Relaxed crystal structures

Nd5V2O12 (C2/m), relaxed in r2SCAN:
{"group": "C2/m", "cell": {"a": 12.566, "b": 5.892, "c": 7.599, "beta": 107.43}, "sites": [["Nd", "2a", 0, 0, 0], ["Nd", "4i", 0.3104, 0, 0.1445], ["Nd", "4i", 0.31, 0, 0.6661], ["V", "4h", 0, 0.2303, 0.5], ["O", "4i", 0.0014, 0, 0.6766], ["O", "4i", 0.4994, 0, 0.6673], ["O", "8j", 0.1552, 0.2505, 0.0798], ["O", "8j", 0.1529, 0.2541, 0.5744]]}
